Relaxed point defects in Sm2Zr2O7 (Fd-3m)

Each is one defect in a periodic cell, named by the atoms that it adds and removes. Nearby atoms may have rearranged, and its site needn't be the most stable one. Unless it was free, the lattice is the bulk crystal's, which may come from another functional.

O in place of one Sm atom (O57Sm15Zr16, charge -5), loosely relaxed in r2SCAN:
88
Lattice="0 10.6195 0 -10.6195 0 0 0 0 10.6195" pbc="T T T"
Sm -5.373 5.24 0.075
Sm -2.602 8.002 0.054
O -9.715 0.785 0.753
O -1.273 3.837 0.831
O -6.791 9.345 0.812
O -6.07 1.333 1.339
O -2.181 1.301 1.297
O -3.958 3.64 1.337
O -3.995 6.619 1.323
O -1.056 6.55 1.307
O -6.925 6.677 1.343
O -9.298 8.389 1.301
O -4.089 9.611 1.32
O -9.315 4.817 1.381
O -6.478 4.148 1.888
O -1.558 9.058 1.974
O -8.53 2.249 2.283
Sm -0.136 2.323 2.32
Sm -8.271 10.563 2.317
Zr -0.049 7.866 2.641
Zr -2.741 10.55 2.648
Zr -5.308 2.663 2.662
Zr -7.925 5.341 2.695
Sm -2.643 5.272 2.657
Sm -5.356 7.977 2.65
O -3.952 1.341 3.636
O -9.257 6.723 3.69
O -1.262 0.83 3.83
O -9.832 9.428 3.773
O -1.239 3.869 3.867
O -6.741 9.376 3.866
O -4.323 4.006 3.997
O -6.574 6.346 4.001
O -1.321 6.89 4.022
O -3.704 9.285 4.032
O -6.462 1.908 4.164
O -8.636 4.249 4.248
O -3.967 6.617 4.389
O -9.314 1.379 4.853
Sm -5.371 0.078 5.241
Zr -7.924 2.698 5.347
Sm -2.645 2.658 5.273
Sm -10.539 5.265 5.265
Zr -5.305 5.302 5.299
Zr -2.653 7.947 5.317
Sm -7.928 7.959 5.277
Zr -0.026 10.591 5.286
O -1.335 9.277 6.177
O -6.574 4.009 6.348
O -1.067 1.309 6.548
O -9.292 9.557 6.519
O -3.994 1.325 6.615
O -3.967 4.386 6.613
O -9.282 6.628 6.621
O -6.259 6.629 6.625
O -6.916 1.348 6.684
O -9.256 3.703 6.727
O -1.776 6.663 6.663
O -3.936 8.788 6.673
O -1.32 4.024 6.88
O -6.57 9.293 6.87
Zr -0.051 2.647 7.865
Zr -2.651 5.314 7.945
Zr -7.957 10.552 7.851
Sm -2.606 0.054 7.996
Sm -5.35 2.652 7.969
Sm -7.928 5.285 7.951
Sm -10.558 8 7.996
Zr -5.304 7.958 7.951
O -9.303 1.3 8.352
O -3.935 6.676 8.767
O -8.604 9.041 9.039
O -1.559 1.979 9.056
O -1.456 9.161 9.161
O -3.707 4.039 9.283
O -1.336 6.172 9.277
O -6.566 6.881 9.29
O -4.492 9.285 9.283
O -6.803 0.813 9.356
O -9.831 3.766 9.43
O -6.737 3.875 9.364
O -4.094 1.324 9.611
O -9.291 6.517 9.566
Zr -2.744 2.652 10.545
Zr -7.961 7.851 10.548
Sm -8.257 2.334 10.592
Zr -0.025 5.277 10.589
Zr -5.365 10.604 10.602

O in place of one Sm atom (O57Sm15Zr16, charge -2, atomic moments summing to 0.8 μB), loosely relaxed in r2SCAN:
88
Lattice="0 10.6195 0 -10.6195 0 0 0 0 10.6195" pbc="T T T"
Zr -7.94 7.889 0.006
Zr -2.703 2.798 0.075
Sm -2.599 7.905 0.168
O -6.672 9.37 0.834
O -6.001 1.396 1.222
O -1.328 3.981 1.195
O -9.309 4.509 1.285
O -0.927 6.581 1.304
O -1.972 1.411 1.399
O -3.986 3.68 1.359
O -3.948 6.63 1.352
O -6.938 6.65 1.378
O -9.191 8.616 1.433
O -4.022 9.635 1.357
O -9.141 1.464 1.489
O -6.662 3.972 1.754
O -1.503 9.102 1.991
Sm -8.127 10.417 2.492
Sm -0.095 2.538 2.647
Zr -7.992 5.316 2.639
Zr -5.333 2.658 2.667
Sm -2.613 5.28 2.709
Sm -5.279 7.915 2.725
Zr -0.018 7.893 2.659
Zr -2.698 10.598 2.683
O -4.059 1.301 3.612
O -9.254 6.652 3.674
O -6.703 1.751 3.925
O -6.699 9.262 3.936
O -9.816 9.363 3.948
O -1.317 3.943 4.011
O -8.859 3.979 3.966
O -4.357 3.962 4.017
O -6.611 6.168 4.013
O -1.312 6.936 4.031
O -1.383 0.889 4.059
O -3.641 9.277 4.055
O -3.993 6.623 4.395
O -9.412 1.398 4.635
Sm -5.39 0.033 5.227
Zr -7.967 2.664 5.289
Sm -2.663 2.665 5.334
Zr -5.278 5.277 5.347
Sm -0.008 5.319 5.308
Zr -2.632 7.89 5.349
Sm -7.925 7.924 5.351
Zr -0.034 10.605 5.399
O -6.615 3.963 6.268
O -1.319 9.224 6.329
O -6.991 1.312 6.561
O -4.013 1.261 6.616
O -9.278 3.701 6.636
O -6.232 6.622 6.637
O -9.239 9.66 6.596
O -3.954 4.324 6.686
O -1.88 6.526 6.655
O -9.314 6.676 6.706
O -3.949 8.802 6.677
O -1.297 3.985 6.776
O -1.016 1.303 6.852
O -6.559 9.277 6.979
Sm -2.822 10.48 7.848
Zr -7.901 0.005 7.927
Sm -5.311 2.676 7.946
Zr -10.559 2.81 7.92
Sm -7.943 5.302 8.012
Zr -5.281 7.885 7.991
Zr -2.552 5.132 8.086
Sm -10.409 8.048 8.101
O -9.2 1.443 8.609
O -3.952 6.561 8.857
O -0.55 10.386 8.981
O -8.561 9.118 9.132
O -6.541 0.917 9.241
O -1.328 3.609 9.303
O -9.439 3.997 9.289
O -6.63 3.956 9.297
O -3.859 3.969 9.338
O -1.318 6.37 9.293
O -6.595 6.926 9.31
O -4.344 9.236 9.29
O -1.286 9.391 9.542
O -3.7 1.256 9.636
O -9.322 6.609 9.727
Zr -0.104 5.137 10.523
Sm -7.98 2.609 10.591
Sm -5.328 5.305 10.617
Zr -5.226 10.612 10.598

O in place of one Sm atom (O57Sm15Zr16, charge -4, atomic moments summing to 0.9 μB), loosely relaxed in r2SCAN:
88
Lattice="0 10.6195 0 -10.6195 0 0 0 0 10.6195" pbc="T T T"
Sm -2.598 8.003 0.043
Sm -5.38 5.236 0.087
O -9.747 0.847 0.834
O -1.295 3.86 0.844
O -6.768 9.333 0.82
O -6.032 1.324 1.331
O -2.176 1.349 1.345
O -3.982 3.659 1.332
O -3.992 6.619 1.314
O -1.043 6.57 1.306
O -6.913 6.664 1.341
O -9.254 8.429 1.343
O -4.07 9.61 1.319
O -9.325 4.798 1.388
O -6.547 4.092 1.873
O -1.533 9.085 1.983
O -8.631 2.071 2.079
Sm -0.234 2.378 2.37
Sm -8.217 10.446 2.351
Zr -5.308 2.662 2.663
Sm -2.656 5.294 2.659
Zr -7.934 5.364 2.692
Zr -0.052 7.868 2.65
Sm -5.321 7.959 2.659
Zr -2.751 10.549 2.66
O -3.976 1.336 3.659
O -9.261 6.703 3.708
O -9.814 9.413 3.794
O -1.283 0.845 3.851
O -1.259 3.887 3.879
O -6.739 9.362 3.861
O -4.337 4.004 3.997
O -6.581 6.336 4.007
O -1.321 6.895 4.018
O -3.707 9.282 4.031
O -6.54 1.883 4.101
O -8.679 4.144 4.148
O -3.965 6.618 4.382
O -9.317 1.385 4.818
Sm -5.374 0.088 5.238
Sm -2.652 2.666 5.288
Sm -10.528 5.265 5.264
Zr -5.296 5.307 5.303
Sm -7.923 7.952 5.3
Zr -2.647 7.952 5.322
Zr -0.023 10.598 5.281
Zr -7.931 2.694 5.373
O -1.334 9.282 6.176
O -6.579 4.013 6.336
O -9.296 9.576 6.538
O -3.99 1.324 6.616
O -1.051 1.308 6.566
O -3.964 4.379 6.615
O -9.274 6.627 6.63
O -6.264 6.633 6.628
O -6.903 1.346 6.672
O -9.259 3.716 6.708
O -1.769 6.664 6.661
O -3.933 8.787 6.674
O -1.318 4.021 6.886
O -6.575 9.293 6.872
Zr -7.952 10.547 7.846
Zr -0.056 2.652 7.867
Zr -2.645 5.322 7.949
Sm -2.603 0.039 7.998
Sm -5.319 2.669 7.957
Sm -7.913 5.301 7.952
Sm -10.574 7.998 7.994
Zr -5.293 7.961 7.955
O -9.253 1.346 8.408
O -3.93 6.68 8.762
O -1.539 1.986 9.081
O -8.601 9.067 9.067
O -1.437 9.175 9.175
O -6.78 0.811 9.344
O -3.709 4.039 9.282
O -1.333 6.177 9.281
O -6.57 6.883 9.291
O -4.475 9.285 9.282
O -9.822 3.787 9.416
O -6.737 3.862 9.362
O -4.079 1.326 9.608
O -9.292 6.533 9.58
Sm -8.214 2.358 10.452
Zr -2.755 2.662 10.546
Zr -7.953 7.846 10.547
Zr -0.023 5.278 10.596
Zr -5.347 10.601 10.6

O in place of one Zr atom (O57Sm16Zr15, charge +2, atomic moments summing to 1.7 μB), loosely relaxed in r2SCAN:
88
Lattice="0 10.6195 0 -10.6195 0 0 0 0 10.6195" pbc="T T T"
Zr -2.643 2.627 0.005
Sm -5.292 5.276 0.038
Sm -2.621 7.939 0.006
Sm -10.616 10.577 0.003
O -1.32 3.964 0.944
O -6.642 9.301 0.89
O -9.298 1.298 1.319
O -6.213 1.338 1.346
O -1.729 1.31 1.337
O -9.295 4.375 1.321
O -0.888 6.63 1.296
O -9.281 8.85 1.337
O -3.982 9.703 1.307
O -3.956 3.561 1.372
O -3.959 6.641 1.354
O -7.035 6.651 1.363
O -1.322 9.268 1.711
O -6.605 3.998 1.796
Sm -5.31 8.1 2.523
Zr -8.03 5.239 2.587
Sm -2.537 5.268 2.567
Sm -7.989 10.596 2.63
Zr -5.318 2.637 2.678
Sm -0.028 2.588 2.66
Zr -0.016 7.948 2.653
Zr -2.648 10.595 2.658
O -3.996 1.278 3.573
O -9.252 6.653 3.584
O -4.108 3.985 3.907
O -1.455 7.02 3.932
O -3.554 9.203 3.943
O -1.31 0.894 3.965
O -6.603 1.769 4.014
O -8.824 3.997 4.011
O -1.246 3.969 3.983
O -6.567 6.378 4.049
O -9.73 9.305 3.973
O -6.657 9.319 3.96
O -9.269 1.339 4.405
O -4.376 6.739 4.561
O -5.556 6.068 5.063
Zr 0 0.039 5.31
Zr -7.93 2.645 5.304
Sm -2.677 2.679 5.324
Sm -10.583 5.277 5.328
Sm -8.096 8.1 5.305
Sm -5.304 10.606 5.318
Zr -2.615 8.015 5.381
O -6.063 6.74 6.242
O -1.315 9.272 6.219
O -6.695 3.975 6.51
O -7.048 1.273 6.618
O -3.979 1.284 6.639
O -3.997 4.168 6.634
O -1.761 6.601 6.61
O -9.312 9.699 6.635
O -0.915 1.304 6.665
O -9.252 3.565 6.657
O -9.261 6.639 6.659
O -3.965 8.937 6.652
O -1.307 3.975 7.033
O -6.674 9.202 7.061
Sm -5.29 2.675 7.945
Zr -2.733 5.259 7.889
Sm -2.637 0.042 7.98
Zr -10.617 2.628 7.972
Sm -10.614 7.937 7.996
Zr -5.238 8.014 8
Zr -7.962 10.592 7.968
Sm -8.041 5.266 8.075
O -9.283 1.311 8.884
O -4.01 6.602 8.858
O -6.687 7.023 9.16
O -6.655 0.891 9.307
O -1.307 1.74 9.31
O -9.669 3.963 9.292
O -3.581 3.978 9.321
O -1.359 6.154 9.259
O -8.906 9.269 9.296
O -4.4 9.269 9.304
O -1.331 9.272 9.286
O -6.634 3.965 9.373
O -3.952 1.303 9.707
O -9.323 6.633 9.724
Zr -5.307 0.034 10.613
Sm -7.967 2.587 10.583
Zr -0.043 5.291 10.571
Zr -7.964 7.947 10.602

O in place of one Zr atom (O57Sm16Zr15, charge +4), loosely relaxed in r2SCAN:
88
Lattice="0 10.6195 0 -10.6195 0 0 0 0 10.6195" pbc="T T T"
Zr -7.97 7.967 0.007
Sm -10.604 10.608 0.002
Zr -5.308 10.601 0.034
Zr -10.612 5.294 0.062
Sm -2.62 8.01 0.097
O -1.334 3.976 0.927
O -6.656 9.305 0.933
O -9.285 1.309 1.327
O -6.194 1.346 1.338
O -1.738 1.329 1.329
O -3.977 6.628 1.342
O -9.305 8.83 1.337
O -3.981 9.688 1.338
O -3.952 3.582 1.418
O -9.292 4.354 1.37
O -7.031 6.643 1.353
O -0.925 6.621 1.353
O -1.328 9.28 1.721
O -6.611 3.989 1.78
Sm -5.33 8.087 2.547
Sm -0.053 2.59 2.607
Zr -7.995 5.254 2.617
Sm -2.547 5.282 2.567
Zr -5.327 2.614 2.664
Zr -0.016 7.959 2.681
Sm -7.969 10.615 2.652
Zr -2.648 10.599 2.656
O -3.966 1.307 3.586
O -9.276 6.645 3.577
O -1.292 0.899 3.972
O -6.625 1.68 3.974
O -1.278 3.953 3.963
O -6.616 6.464 4.046
O -1.459 7.019 3.973
O -3.541 9.233 3.971
O -9.708 9.317 3.98
O -6.641 9.328 3.984
O -8.748 4.049 4.073
O -4.338 3.974 4.232
O -9.257 1.378 4.439
O -4.423 6.787 4.581
O -5.614 6.111 5.048
Zr -10.585 0.022 5.315
Sm -2.53 2.487 5.267
Zr -7.899 2.618 5.285
Sm -10.582 5.296 5.294
Sm -8.083 8.113 5.318
Sm -5.28 10.615 5.313
Zr -2.621 8.03 5.402
O -4.569 4.088 5.683
O -5.9 3.69 6.07
O -1.309 9.287 6.233
O -6.12 6.669 6.27
O -0.891 1.31 6.648
O -7.063 1.337 6.69
O -3.945 1.328 6.665
O -9.142 3.604 6.701
O -1.761 6.621 6.652
O -9.279 6.65 6.662
O -3.966 8.957 6.673
O -9.313 9.703 6.656
O -1.428 3.943 6.995
O -6.671 9.233 7.057
Sm -2.615 0.037 7.992
Zr -10.599 2.658 7.955
Sm -10.588 8.013 7.977
Zr -5.253 8.023 7.995
Zr -7.978 10.6 7.984
Sm -5.345 2.439 8.115
Zr -2.544 5.364 8.067
Sm -8.132 5.322 8.155
O -4.045 6.547 8.771
O -9.289 1.339 8.888
O -3.605 3.912 9.167
O -6.686 7.029 9.176
O -6.642 0.875 9.332
O -1.313 1.775 9.295
O -9.745 3.994 9.316
O -6.663 3.954 9.285
O -1.34 6.219 9.342
O -4.402 9.232 9.337
O -8.907 9.283 9.309
O -1.331 9.282 9.308
O -3.957 1.268 9.737
O -9.317 6.627 9.738
Sm -7.966 2.605 10.617
Zr -2.658 2.643 10.613
Sm -5.322 5.31 10.604

O in place of one Zr atom (O57Sm16Zr15, charge -2), loosely relaxed in r2SCAN:
88
Lattice="0 10.6195 0 -10.6195 0 0 0 0 10.6195" pbc="T T T"
Zr -5.327 0.038 0.023
Sm -7.935 2.626 0
Sm -5.272 5.274 0.018
Sm -2.625 7.922 0.01
Zr -7.948 7.951 0
O -1.293 3.939 0.9
O -6.663 9.335 0.868
O -9.303 1.327 1.326
O -1.733 1.338 1.344
O -6.228 1.364 1.34
O -4.005 3.57 1.275
O -3.972 6.644 1.265
O -0.91 6.651 1.326
O -9.288 8.881 1.318
O -3.979 9.688 1.311
O -9.277 4.419 1.373
O -7.002 6.691 1.408
O -1.332 9.281 1.72
O -6.595 4.034 1.791
Zr -2.667 -0.001 2.648
Sm -0.093 2.585 2.644
Zr -7.968 5.294 2.645
Sm -7.92 0.094 2.683
Sm -2.711 5.326 2.734
Zr -10.603 7.97 2.656
Sm -5.221 7.983 2.695
Zr -5.238 2.766 2.752
O -4.034 1.268 3.555
O -9.228 6.686 3.551
O -1.321 0.915 3.947
O -4.123 3.927 3.909
O -6.623 1.803 3.992
O -1.252 3.989 3.991
O -1.209 7.043 4.045
O -9.716 9.332 3.978
O -6.654 9.337 3.98
O -3.553 9.362 4.011
O -8.725 4.081 4.089
O -6.608 6.464 4.11
O -3.852 6.767 4.054
O -9.295 1.372 4.406
Zr -2.71 7.885 5.244
Sm -5.275 0.012 5.272
Zr -0.026 0.041 5.308
Sm -2.748 2.79 5.34
Sm -10.537 5.27 5.295
O -5.997 5.82 5.279
Sm -8.086 8.101 5.334
Zr -7.878 2.692 5.406
O -1.364 9.299 6.209
O -7.056 1.14 6.547
O -6.45 6.601 6.46
O -3.975 1.28 6.63
O -9.382 3.538 6.598
O -4.046 8.815 6.583
O -0.933 1.319 6.665
O -6.78 3.788 6.664
O -3.938 4.16 6.721
O -9.326 6.646 6.665
O -1.806 6.647 6.651
O -9.344 9.714 6.65
O -1.292 4.017 7.062
O -6.735 9.155 7.12
Sm -2.614 0.026 7.935
Sm -5.273 2.714 7.942
Zr -2.755 5.252 7.876
Sm -0.113 7.908 7.928
Zr -0.014 2.66 7.972
Sm -7.963 5.227 7.967
Zr -5.282 7.969 7.976
Zr -7.971 10.592 7.972
O -9.292 1.321 8.893
O -4.018 6.607 8.856
O -6.678 6.999 9.222
O -6.659 0.917 9.297
O -1.34 1.717 9.282
O -9.686 3.972 9.306
O -3.578 4 9.341
O -1.351 6.211 9.289
O -8.905 9.285 9.316
O -4.451 9.275 9.261
O -1.34 9.289 9.295
O -6.63 3.973 9.402
O -3.957 1.296 9.722
O -9.315 6.642 9.771
Zr -2.659 2.652 10.616
Zr -0.03 5.315 10.61
Sm -10.559 10.56 10.607

O in place of one Zr atom (O57Sm16Zr15, charge -4), loosely relaxed in r2SCAN:
88
Lattice="0 10.6195 0 -10.6195 0 0 0 0 10.6195" pbc="T T T"
Sm -7.916 2.677 0.107
O -1.357 3.955 0.802
O -6.678 9.295 0.889
O -4.07 3.566 1.177
O -7.043 6.563 1.249
O -9.313 1.291 1.309
O -6.22 1.316 1.318
O -1.823 1.303 1.275
O -9.289 4.382 1.332
O -3.989 6.622 1.288
O -0.925 6.62 1.319
O -3.98 9.683 1.298
O -9.261 8.789 1.355
O -1.31 9.285 1.715
O -6.654 3.953 1.822
Sm -7.969 10.569 2.64
Zr -2.665 10.567 2.637
Sm -10.497 2.677 2.723
Zr -5.255 2.694 2.71
Sm -2.725 5.288 2.688
Zr -7.871 5.368 2.742
Sm -5.277 7.867 2.738
Zr -0.021 7.927 2.654
O -4.044 1.193 3.552
O -9.365 6.565 3.577
O -4.058 3.803 3.865
O -1.232 3.972 3.945
O -6.718 6.49 3.896
O -9.727 9.297 3.939
O -1.34 0.947 3.952
O -6.63 1.819 3.988
O -8.795 3.957 3.966
O -3.874 6.686 3.998
O -1.299 7.028 4.016
O -3.528 9.277 4.015
O -6.629 9.35 3.989
O -9.301 1.322 4.398
Sm -2.618 2.585 5.163
Sm -0.003 5.359 5.285
Zr -2.795 7.759 5.304
Sm -7.88 7.867 5.333
Sm -5.301 10.603 5.317
Zr -0.03 10.557 5.3
Zr -7.905 2.696 5.365
O -1.363 9.237 6.172
O -9.441 3.565 6.549
O -4.148 5.004 6.458
O -7.068 1.197 6.577
O -0.938 1.263 6.619
O -4.004 1.43 6.609
O -6.749 3.807 6.558
O -4.028 6.473 6.588
O -9.325 6.626 6.631
O -1.492 6.6 6.626
O -4 8.988 6.618
O -9.319 9.686 6.637
O -6.618 6.69 6.735
O -1.537 3.894 7.03
O -6.603 9.281 7.098
Zr -5.315 7.76 7.82
Zr -0.077 2.661 7.915
Sm -7.918 5.294 7.896
Zr -2.696 5.425 7.922
Sm -0.024 7.937 7.92
Sm -2.722 10.58 7.898
Sm -5.452 2.583 7.996
Zr -7.98 10.567 7.954
O -9.339 1.307 8.809
O -3.599 3.898 9.084
O -3.991 6.603 9.125
O -6.666 0.948 9.279
O -1.35 1.68 9.268
O -9.806 3.951 9.266
O -1.336 6.274 9.281
O -6.604 7.024 9.313
O -4.448 9.237 9.253
O -8.903 9.285 9.306
O -1.365 9.306 9.257
O -6.676 3.964 9.386
O -4 1.262 9.677
O -9.3 6.619 9.691
Zr -2.705 2.66 10.539
Sm -0.069 0.058 10.553
Sm -5.334 5.35 10.608
Zr -0.002 5.288 10.616
Zr -7.962 7.926 10.594
Sm -2.702 7.935 10.596
Zr -5.318 10.557 10.588

O in place of one Zr atom (O57Sm16Zr15, charge -6), loosely relaxed in r2SCAN:
88
Lattice="0 10.6195 0 -10.6195 0 0 0 0 10.6195" pbc="T T T"
O -1.324 3.94 0.868
O -6.674 9.298 0.87
O -4.053 3.553 1.225
O -7.065 6.573 1.238
O -9.315 1.318 1.308
O -6.189 1.316 1.306
O -1.808 1.303 1.295
O -9.318 4.426 1.33
O -4 6.617 1.288
O -0.93 6.636 1.295
O -9.282 8.82 1.339
O -3.979 9.685 1.287
O -1.321 9.292 1.727
O -6.671 3.953 1.802
Sm -10.561 2.707 2.684
Zr -5.271 2.709 2.703
Sm -2.74 5.321 2.722
Zr -7.905 5.36 2.712
Sm -5.297 7.875 2.723
Zr -0.043 7.929 2.668
Sm -7.99 10.601 2.656
Zr -2.683 10.573 2.664
O -4.041 1.242 3.563
O -9.381 6.573 3.568
O -1.322 0.878 3.937
O -4.131 3.875 3.856
O -6.746 6.491 3.873
O -9.738 9.301 3.942
O -6.658 1.795 3.955
O -8.825 3.952 3.953
O -1.269 3.977 3.973
O -3.902 6.715 3.996
O -1.33 7.041 4.009
O -6.665 9.342 3.96
O -3.59 9.29 4.002
O -9.304 1.317 4.401
Sm -2.746 2.711 5.275
Sm -0.02 5.327 5.333
Sm -7.895 7.87 5.321
Sm -5.318 10.609 5.306
Zr -0.046 10.584 5.303
Zr -7.898 2.709 5.354
Zr -2.85 7.776 5.367
O -1.386 9.256 6.209
O -6.738 3.867 6.487
O -7.082 1.228 6.567
O -4.003 1.293 6.604
O -0.932 1.304 6.632
O -9.376 3.549 6.569
O -9.323 6.618 6.63
O -3.977 6.641 6.642
O -1.49 6.61 6.599
O -4.032 9.131 6.588
O -9.336 9.69 6.641
O -3.877 3.994 6.697
O -6.62 6.712 6.716
O -1.309 4.031 7.071
O -6.617 9.286 7.054
Zr -2.841 5.374 7.773
Zr -5.249 7.771 7.774
Sm -5.278 2.738 7.875
Zr -0.04 2.675 7.931
Sm -7.885 5.312 7.885
Sm -0.053 7.906 7.912
Zr -7.957 10.569 7.933
Sm -2.726 10.559 7.891
O -9.303 1.317 8.849
O -4.022 6.597 9.133
O -1.375 6.226 9.248
O -4.403 9.243 9.237
O -6.685 0.88 9.301
O -1.321 1.723 9.291
O -9.728 3.939 9.303
O -6.647 3.958 9.348
O -3.591 4.007 9.276
O -6.611 7.037 9.29
O -8.903 9.292 9.297
O -1.346 9.285 9.279
O -3.982 1.294 9.667
O -9.327 6.637 9.682
Sm -0.051 0.019 10.583
Sm -7.937 2.631 10.605
Zr -2.691 2.668 10.571
Sm -5.312 5.315 10.603
Zr -0.04 5.302 10.575
Zr -7.954 7.934 10.573
Sm -2.714 7.9 10.564
Zr -5.307 10.578 10.572

O in place of one Zr atom (O57Sm16Zr15, charge +3, atomic moments summing to 0.9 μB), loosely relaxed in r2SCAN:
88
Lattice="0 10.6195 0 -10.6195 0 0 0 0 10.6195" pbc="T T T"
Sm -7.958 2.636 0.008
Zr -2.653 2.644 0.011
Zr -7.952 7.958 0.031
Zr -5.278 10.541 0.032
Zr -10.616 5.321 0.06
Sm -2.547 8.079 0.155
O -1.29 3.957 0.869
O -6.635 9.293 0.92
O -3.967 6.634 1.135
O -9.255 1.33 1.344
O -6.175 1.322 1.329
O -1.704 1.329 1.321
O -9.268 8.892 1.332
O -9.262 4.419 1.364
O -6.998 6.647 1.418
O -0.918 6.641 1.382
O -3.949 9.671 1.363
O -3.925 3.59 1.457
O -6.609 3.976 1.742
O -1.295 9.295 1.775
Zr -5.349 2.6 2.635
Sm -0.021 2.624 2.621
Zr -7.956 5.259 2.648
Sm -2.599 5.379 2.588
Sm -7.934 10.566 2.637
Zr -2.634 0.015 2.667
Zr -10.557 7.973 2.684
Sm -5.218 7.957 2.651
O -3.921 1.404 3.545
O -9.171 6.668 3.561
O -1.323 3.978 3.943
O -1.278 0.931 3.977
O -6.625 1.677 3.984
O -8.822 4.004 4.031
O -3.782 6.719 3.959
O -9.651 9.329 3.984
O -6.613 9.274 3.982
O -3.547 9.397 4.046
O -1.153 7.084 4.084
O -6.572 6.381 4.252
O -9.289 1.339 4.442
O -4.469 3.864 4.43
Zr -2.721 7.87 5.234
Sm -2.475 2.471 5.264
Zr -7.98 2.574 5.27
Sm -10.608 5.344 5.275
Sm -8.093 8.099 5.322
Sm -5.278 10.595 5.297
Zr -0.028 10.56 5.33
O -5.737 6.405 5.395
O -4.855 4.306 5.702
O -6.063 3.776 6.137
O -1.348 9.263 6.228
O -6.526 6.521 6.554
O -1.802 6.59 6.631
O -4.013 8.833 6.611
O -3.955 1.349 6.652
O -0.885 1.292 6.652
O -7.063 1.366 6.701
O -9.163 3.594 6.696
O -9.359 6.664 6.663
O -9.323 9.702 6.669
O -1.453 3.918 6.984
O -6.666 9.26 7.018
Sm -0.031 8.025 7.935
Sm -2.612 10.598 7.943
Zr -10.612 2.654 7.961
Zr -5.297 7.996 7.97
Zr -7.976 10.6 7.985
Sm -8.149 5.33 8.117
Zr -2.53 5.355 8.069
Sm -5.346 2.418 8.159
O -4.184 6.389 8.504
O -9.283 1.344 8.902
O -6.693 3.938 9.249
O -3.603 3.898 9.196
O -6.625 0.847 9.336
O -1.32 1.765 9.282
O -9.778 4.007 9.308
O -6.673 7.028 9.257
O -4.372 9.175 9.324
O -8.871 9.283 9.311
O -1.309 9.332 9.312
O -1.38 6.285 9.361
O -3.952 1.244 9.742
O -9.313 6.636 9.736
Sm -5.326 5.322 10.525
Sm -10.579 0.031 10.605

O in place of one Zr atom (O57Sm16Zr15, charge +1, atomic moments summing to 0.8 μB), loosely relaxed in r2SCAN:
88
Lattice="0 10.6195 0 -10.6195 0 0 0 0 10.6195" pbc="T T T"
Zr -5.325 0.067 0.031
Sm -5.287 5.266 0.023
Sm -2.62 7.955 0.042
O -1.332 3.962 0.932
O -6.642 9.3 0.89
O -4.012 3.572 1.244
O -9.303 1.298 1.31
O -1.755 1.313 1.329
O -9.283 4.352 1.333
O -0.872 6.627 1.299
O -9.284 8.845 1.334
O -3.982 9.691 1.307
O -6.222 1.348 1.359
O -7.032 6.649 1.363
O -3.96 6.635 1.368
O -1.323 9.267 1.702
O -6.599 4.01 1.808
Sm -5.32 8.092 2.519
Zr -8.018 5.233 2.6
Sm -2.624 5.185 2.6
Zr -2.652 10.591 2.65
Sm -7.96 0.04 2.655
Sm -0.005 2.58 2.679
Zr -0.015 7.938 2.654
Zr -5.237 2.734 2.757
O -4.01 1.231 3.586
O -9.252 6.65 3.587
O -4.09 3.931 3.897
O -1.459 7.018 3.938
O -3.542 9.182 3.93
O -1.317 0.903 3.96
O -6.594 1.811 4.024
O -8.812 4.01 4.017
O -1.233 3.956 3.981
O -9.732 9.299 3.977
O -6.659 9.318 3.96
O -6.564 6.366 4.056
O -9.258 1.349 4.395
O -4.375 6.74 4.56
O -5.547 6.056 5.072
Zr -10.586 0.067 5.293
Sm -2.708 2.668 5.254
Sm -10.597 5.269 5.325
Sm -8.1 8.093 5.299
Sm -5.312 10.607 5.309
Zr -7.861 2.735 5.379
Zr -2.602 8.025 5.379
O -6.062 6.734 6.248
O -1.307 9.281 6.204
O -6.715 3.93 6.527
O -7.035 1.232 6.608
O -3.988 1.295 6.629
O -9.374 3.576 6.605
O -1.737 6.622 6.625
O -9.311 9.691 6.636
O -0.918 1.291 6.655
O -3.965 4.167 6.654
O -9.253 6.635 6.654
O -3.964 8.94 6.652
O -1.387 3.96 7.065
O -6.686 9.185 7.071
Sm -5.361 2.669 7.914
Sm -2.641 0.045 7.973
Zr -0.022 2.63 7.955
Sm -8.016 5.188 7.99
Zr -2.651 5.34 7.969
Sm -10.576 7.952 7.997
Zr -5.24 8.026 8.013
Zr -7.968 10.592 7.966
O -9.289 1.314 8.862
O -3.996 6.621 8.88
O -3.548 3.964 9.24
O -6.681 7.021 9.155
O -6.658 0.902 9.3
O -1.318 1.711 9.298
O -9.685 3.963 9.283
O -1.334 6.198 9.284
O -8.913 9.269 9.295
O -4.417 9.28 9.311
O -1.336 9.264 9.282
O -6.635 3.961 9.386
O -3.964 1.292 9.697
O -9.319 6.628 9.741
Sm -7.937 2.584 10.61
Zr -2.661 2.629 10.596
Zr -0.01 5.279 10.606
Zr -7.963 7.938 10.602
Sm -10.616 10.578 10.618
